Relaxed structures: Ni2In3 with Pd on 4 of 8 Ni sites

The cell and atoms relaxed within their starting symmetry. The learned potential PET-MAD chose the sites of any additives.

The crystal (In6Ni2Pd2), relaxed in r2SCAN:
{"group": "C2/m", "cell": {"a": 13.299, "b": 4.47, "c": 7.767, "beta": 125.5}, "sites": [["In", "4i", 0.0681, 0.5, 0.7317], ["In", "4i", 0.0777, 0, 0.2481], ["In", "4i", 0.2476, 0, 0.7375], ["Ni", "4i", 0.1784, 0.5, 0.5124], ["Pd", "4i", 0.1756, 0, 0.0088]]}
